Relaxed surfaces of As2GeAl4I2 (C2221)

Miller indices refer to the conventional cell with roughly a = 5.7 Å, b = 29.4 Å, c = 5.7 Å. A slab's termination, or an adsorbate's site, needn't be the most stable one. Unless it was free, the lattice is the bulk crystal's, which may come from another functional.

A (010) slab (8 Al, 4 As, 2 Ge and 4 I atoms), relaxed in r2SCAN+rVV10:
18
Lattice="5.7268 0 0 0 5.7016 0 0 0 25.9751" pbc="T T F"
I 2.863 1.425 7.048
I 0 4.276 7.05
Al 1.455 2.874 8.869
Al 4.272 5.679 8.869
As 0 1.425 10.135
Ge 2.863 4.276 10.183
Al 4.286 2.86 11.579
Al 1.441 5.692 11.579
As 2.863 1.425 12.988
As 0 4.276 12.987
Al 4.304 0.009 14.396
Al 1.422 2.841 14.396
Ge 0 1.425 15.793
As 2.863 4.276 15.84
Al 1.408 0.023 17.106
Al 4.319 2.828 17.106
I 2.863 1.425 18.925
I 0 4.276 18.927

A (010) slab (16 Al, 8 As, 4 Ge and 8 I atoms), relaxed in r2SCAN+rVV10 with the first 20 atoms held:
36
Lattice="5.7268 0 0 0 5.7016 0 0 0 40.7054" pbc="T T F"
As 2.863 1.425 12.987
As 0 4.276 12.988
Al 4.301 0.007 14.373
Al 1.425 2.844 14.373
Ge 0 1.425 15.746
As 2.863 4.276 15.796
Al 1.409 0.021 17.048
Al 4.317 2.83 17.048
I 2.863 1.425 18.835
I 0 4.276 18.835
I 0 1.425 21.87
I 2.863 4.276 21.87
Al 4.317 2.872 23.657
Al 1.409 5.68 23.657
As 2.863 1.425 24.909
Ge 0 4.276 24.959
Al 1.425 2.858 26.332
Al 4.301 5.695 26.332
As 0 1.425 27.718
As 2.863 4.276 27.718
I 2.863 1.425 7.048
I 0 4.276 7.05
Al 1.455 2.874 8.869
Al 4.272 5.679 8.869
As 0 1.425 10.135
Ge 2.863 4.276 10.183
Al 4.286 2.86 11.579
Al 1.441 5.692 11.579
Al 1.441 0.009 29.127
Al 4.286 2.841 29.127
Ge 2.863 1.425 30.523
As 0 4.276 30.57
Al 4.272 0.023 31.837
Al 1.455 2.828 31.837
I 0 1.425 33.655
I 2.863 4.276 33.657
